Relaxed structures: Pm-3m YMg(100) on Pm-3m BaSnO3(100)

5 cells of YMg(100) on 4 of BaSnO3(100), with [02-1] along [010]; the film is strained by −3.0% and −3.0% in the plane and +4.2% along its normal. The learned potential PET-MAD placed the film on the substrate, for up to three pairs of terminations. DFT then relaxed up to 6 Å on each side of the interface, with the rest of the substrate held and the rest of the film rigid, and the same atoms of each slab alone.

The interface (20 Ba, 20 Mg, 60 O, 20 Sn and 20 Y atoms), relaxed in r2SCAN+rVV10:
140
Lattice="8.2465 0 0 0 8.2465 0 0 0 48" pbc="T T F"
O 2.059 2.06 6.673
O 6.182 2.06 6.673
O 2.059 6.183 6.673
O 6.182 6.183 6.673
Ba 0.001 4.122 6.797
Ba 4.125 4.122 6.797
Ba 0.001 8.245 6.797
Ba 4.125 8.245 6.797
O 0 2.06 8.733
Sn 2.061 2.059 8.712
O 4.123 2.06 8.733
Sn 6.184 2.059 8.712
O 2.062 4.122 8.733
O 6.185 4.122 8.733
O 0 6.183 8.733
Sn 2.061 6.183 8.712
O 4.123 6.183 8.733
Sn 6.184 6.183 8.712
O 2.062 8.245 8.733
O 6.185 8.245 8.733
O 2.061 2.062 10.783
O 6.184 2.062 10.783
Ba 4.121 4.12 10.812
Ba 8.244 4.12 10.812
O 2.061 6.185 10.783
O 6.184 6.185 10.783
Ba 4.121 8.244 10.812
Ba 8.244 8.244 10.812
O 2.062 0 12.846
O 6.185 0 12.846
O 0 2.062 12.846
Sn 2.062 2.062 12.846
O 4.123 2.062 12.846
Sn 6.185 2.062 12.846
O 2.062 4.123 12.846
O 6.185 4.123 12.846
O 0 6.185 12.846
Sn 2.062 6.185 12.846
O 4.123 6.185 12.846
Sn 6.185 6.185 12.846
Ba 0 0 14.908
Ba 4.123 0 14.908
O 2.062 2.062 14.908
O 6.185 2.062 14.908
Ba 0 4.123 14.908
Ba 4.123 4.123 14.908
O 2.062 6.185 14.908
O 6.185 6.185 14.908
O 2.062 0 16.969
O 6.185 0 16.969
O 0 2.062 16.969
Sn 2.062 2.062 16.969
O 4.123 2.062 16.969
Sn 6.185 2.062 16.969
O 2.062 4.123 16.969
O 6.185 4.123 16.969
O 0 6.185 16.969
Sn 2.062 6.185 16.969
O 4.123 6.185 16.969
Sn 6.185 6.185 16.969
Ba 0 0 19.031
Ba 4.123 0 19.031
O 2.062 2.062 19.031
O 6.185 2.062 19.031
Ba 0 4.123 19.031
Ba 4.123 4.123 19.031
O 2.062 6.185 19.031
O 6.185 6.185 19.031
O 4.119 2.053 21.038
O 0.004 6.183 21.025
Sn 6.156 2.035 21.088
O 0.004 2.055 21.131
Sn 2.09 2.071 21.12
O 2.084 4.132 21.057
O 6.166 4.118 21.082
Sn 2.038 6.191 21.102
O 4.124 6.207 21.139
Sn 6.21 6.198 21.072
O 6.181 8.238 21.074
O 2.078 0.01 21.168
Ba 8.231 4.056 23.018
Ba 4.157 4.221 23.024
O 6.1 1.991 23.149
O 6.302 6.196 23.119
Ba 0.017 0.111 23.17
O 2.146 2.2 23.234
O 1.988 6.146 23.194
Ba 4.054 8.048 23.217
O 4.318 5.915 25.029
O 6.528 3.892 25.088
O 6.489 0.074 25.177
Sn 5.612 2.003 25.215
Sn 6.457 6.084 25.19
Sn 2.478 2.404 25.437
Sn 1.399 6.106 25.366
O 1.512 0.609 25.514
O 1.015 3.884 25.511
Y 7.611 3.673 27.027
Y 4.067 5.753 27.079
Y 6.681 8.13 27.39
Y 1.585 0.376 27.665
O 7.992 1.663 27.871
O 5.492 4.24 27.856
O 0.198 7.038 27.953
Y 4.452 2.412 28.108
Mg 0.644 6.202 29.664
Mg 5.791 4.86 29.805
Mg 4.162 7.915 29.759
Mg 7.495 1.791 29.868
Mg 2.084 3.29 29.92
Y 1.641 0.666 31.908
Y 4.847 2.321 31.879
Y 3.239 5.628 31.912
Y 6.535 7.35 31.942
Y 8.104 4.056 32.059
Mg 7.344 1.534 33.914
Mg 2.396 3.183 33.914
Mg 5.695 4.832 33.914
Mg 0.747 6.481 33.914
Mg 4.045 8.131 33.914
Y 1.571 0.709 35.894
Y 4.87 2.358 35.894
Y 8.169 4.008 35.894
Y 3.221 5.657 35.894
Y 6.519 7.306 35.894
Mg 7.347 1.533 37.854
Mg 2.399 3.182 37.854
Mg 5.697 4.832 37.854
Mg 0.749 6.481 37.854
Mg 4.048 8.13 37.854
Y 1.572 0.707 39.839
Y 4.871 2.356 39.839
Y 8.169 4.006 39.839
Y 3.221 5.655 39.839
Y 6.52 7.304 39.839
Mg 7.347 1.532 41.863
Mg 2.399 3.182 41.863
Mg 5.697 4.831 41.863
Mg 0.75 6.48 41.863
Mg 4.048 8.129 41.863

The strained slab of Pm-3m YMg(100) alone (20 Mg and 20 Y atoms), relaxed in r2SCAN+rVV10:
40
Lattice="8.2465 0 0 0 8.2465 0 0 0 26.88" pbc="T T F"
Y 1.62 0.76 6.633
Y 4.918 2.409 6.633
Y 8.217 4.058 6.633
Y 3.269 5.707 6.633
Y 6.568 7.357 6.633
Mg 7.392 1.584 8.483
Mg 2.444 3.233 8.483
Mg 5.743 4.883 8.483
Mg 0.795 6.532 8.483
Mg 4.093 8.181 8.483
Y 1.619 0.76 10.397
Y 4.918 2.409 10.397
Y 8.217 4.058 10.397
Y 3.269 5.707 10.397
Y 6.567 7.357 10.397
Mg 7.392 1.584 12.392
Mg 2.444 3.233 12.392
Mg 5.743 4.883 12.392
Mg 0.795 6.532 12.392
Mg 4.093 8.181 12.392
Y 1.619 0.76 14.373
Y 4.918 2.409 14.373
Y 8.217 4.058 14.373
Y 3.269 5.707 14.373
Y 6.567 7.357 14.373
Mg 7.395 1.584 16.332
Mg 2.447 3.233 16.332
Mg 5.745 4.882 16.332
Mg 0.797 6.532 16.332
Mg 4.096 8.181 16.332
Y 1.62 0.758 18.317
Y 4.919 2.407 18.317
Y 8.217 4.056 18.317
Y 3.269 5.706 18.317
Y 6.568 7.355 18.317
Mg 7.395 1.583 20.341
Mg 2.447 3.232 20.341
Mg 5.745 4.881 20.341
Mg 0.797 6.531 20.341
Mg 4.096 8.18 20.341

The interface (20 Ba, 20 Mg, 60 O, 20 Sn and 20 Y atoms), relaxed in r2SCAN+rVV10:
140
Lattice="8.2465 0 0 0 8.2465 0 0 0 48" pbc="T T F"
O 2.059 2.06 6.805
O 6.182 2.06 6.805
O 2.059 6.183 6.805
O 6.182 6.183 6.805
Ba 0.001 4.122 6.929
Ba 4.125 4.122 6.929
Ba 0.001 8.245 6.929
Ba 4.125 8.245 6.929
Sn 2.061 2.059 8.844
Sn 6.184 2.059 8.844
Sn 2.061 6.183 8.844
Sn 6.184 6.183 8.844
O 0 2.06 8.865
O 4.123 2.06 8.865
O 2.062 4.122 8.865
O 6.185 4.122 8.865
O 0 6.183 8.865
O 4.123 6.183 8.865
O 2.062 8.245 8.865
O 6.185 8.245 8.865
O 2.061 2.062 10.914
O 6.184 2.062 10.914
Ba 4.121 4.12 10.943
Ba 8.244 4.12 10.943
O 2.061 6.185 10.914
O 6.184 6.185 10.914
Ba 4.121 8.244 10.943
Ba 8.244 8.244 10.943
O 2.062 0 12.977
O 6.185 0 12.977
O 0 2.062 12.977
Sn 2.062 2.062 12.977
O 4.123 2.062 12.977
Sn 6.185 2.062 12.977
O 2.062 4.123 12.977
O 6.185 4.123 12.977
O 0 6.185 12.977
Sn 2.062 6.185 12.977
O 4.123 6.185 12.977
Sn 6.185 6.185 12.977
Ba 0 0 15.039
Ba 4.123 0 15.039
O 2.062 2.062 15.039
O 6.185 2.062 15.039
Ba 0 4.123 15.039
Ba 4.123 4.123 15.039
O 2.062 6.185 15.039
O 6.185 6.185 15.039
O 2.062 0 17.101
O 6.185 0 17.101
O 0 2.062 17.101
Sn 2.062 2.062 17.101
O 4.123 2.062 17.101
Sn 6.185 2.062 17.101
O 2.062 4.123 17.101
O 6.185 4.123 17.101
O 0 6.185 17.101
Sn 2.062 6.185 17.101
O 4.123 6.185 17.101
Sn 6.185 6.185 17.101
Ba 0 0 19.163
Ba 4.123 0 19.163
O 2.062 2.062 19.163
O 6.185 2.062 19.163
Ba 0 4.123 19.163
Ba 4.123 4.123 19.163
O 2.062 6.185 19.163
O 6.185 6.185 19.163
O 0.004 2.059 21.221
Sn 2.083 2.061 21.203
O 4.162 2.096 21.151
Sn 6.208 2.055 21.218
O 6.226 4.133 21.242
O 2.041 4.152 21.163
O 4.134 6.179 21.216
Sn 6.198 6.205 21.248
O 2.099 8.235 21.242
O 6.154 0.004 21.251
Sn 2.077 6.201 21.259
O 0.013 6.253 21.291
Ba 0.081 4.119 23.115
Ba 4.055 4.067 23.12
Ba 4.128 0.064 23.207
O 2.157 2.08 23.195
O 6.145 2.044 23.306
O 6.094 6.156 23.331
Ba 0.237 0.144 23.428
O 2.167 6.139 23.394
O 8.092 2.898 25.301
Sn 6.258 2.161 25.427
Sn 6.085 6.009 25.437
Mg 2.49 6.364 25.431
O 5.222 4 25.5
O 4.332 7.123 25.676
O 1.185 7.766 25.763
Mg 0.777 3.824 26.644
O 2.535 4.727 26.641
Mg 4.133 3.738 27.138
Mg 4.75 8.224 27.328
O 0.191 5.582 27.439
Sn 0.038 7.841 27.404
O 4.174 1.879 28.099
Mg 6.889 5.203 28.527
Y 1.934 5.582 28.698
O 3.468 7.278 28.651
Sn 0.165 2.722 29.18
Y 2.62 0.947 29.397
Y 5.459 2.689 29.766
Y 4.625 6.43 30.279
Y 7.543 8.161 30.272
Mg 7.216 5.233 31.779
Mg 3.187 3.825 31.852
Mg 0.248 2.326 32.062
Mg 1.851 7.107 32.091
Mg 5.016 0.654 32.167
Y 2.663 1.388 34.163
Y 5.961 3.037 34.163
Y 1.013 4.686 34.163
Y 4.312 6.336 34.163
Y 7.61 7.985 34.163
Mg 5.136 0.563 36.143
Mg 0.189 2.212 36.143
Mg 3.487 3.862 36.143
Mg 6.786 5.511 36.143
Mg 1.838 7.16 36.143
Y 2.66 1.388 38.109
Y 5.959 3.037 38.109
Y 1.011 4.687 38.109
Y 4.309 6.336 38.109
Y 7.608 7.985 38.109
Mg 5.138 0.565 40.082
Mg 0.19 2.214 40.082
Mg 3.489 3.863 40.082
Mg 6.787 5.513 40.082
Mg 1.839 7.162 40.082
Y 2.664 1.387 41.997
Y 5.962 3.036 41.997
Y 1.014 4.685 41.997
Y 4.313 6.335 41.997
Y 7.611 7.984 41.997

The strained slab of Pm-3m YMg(100) alone (20 Mg and 20 Y atoms), relaxed in r2SCAN+rVV10:
40
Lattice="8.2465 0 0 0 8.2465 0 0 0 26.88" pbc="T T F"
Mg 6.276 0.976 6.479
Mg 1.328 2.626 6.479
Mg 4.627 4.275 6.479
Mg 7.926 5.924 6.479
Mg 2.978 7.574 6.479
Y 0.503 0.152 8.562
Y 3.802 1.801 8.562
Y 7.101 3.45 8.562
Y 2.153 5.1 8.562
Y 5.451 6.749 8.562
Mg 6.276 0.977 10.547
Mg 1.328 2.626 10.547
Mg 4.626 4.275 10.547
Mg 7.925 5.925 10.547
Mg 2.977 7.574 10.547
Y 0.502 0.152 12.508
Y 3.801 1.802 12.508
Y 7.1 3.451 12.508
Y 2.152 5.1 12.508
Y 5.45 6.75 12.508
Mg 6.275 0.977 14.488
Mg 1.327 2.626 14.488
Mg 4.626 4.276 14.488
Mg 7.924 5.925 14.488
Mg 2.977 7.574 14.488
Y 0.5 0.153 16.453
Y 3.799 1.802 16.453
Y 7.097 3.451 16.453
Y 2.149 5.101 16.453
Y 5.448 6.75 16.453
Mg 6.277 0.979 18.427
Mg 1.329 2.628 18.427
Mg 4.627 4.277 18.427
Mg 7.926 5.926 18.427
Mg 2.978 7.576 18.427
Y 0.503 0.151 20.341
Y 3.802 1.801 20.341
Y 7.101 3.45 20.341
Y 2.153 5.099 20.341
Y 5.451 6.749 20.341
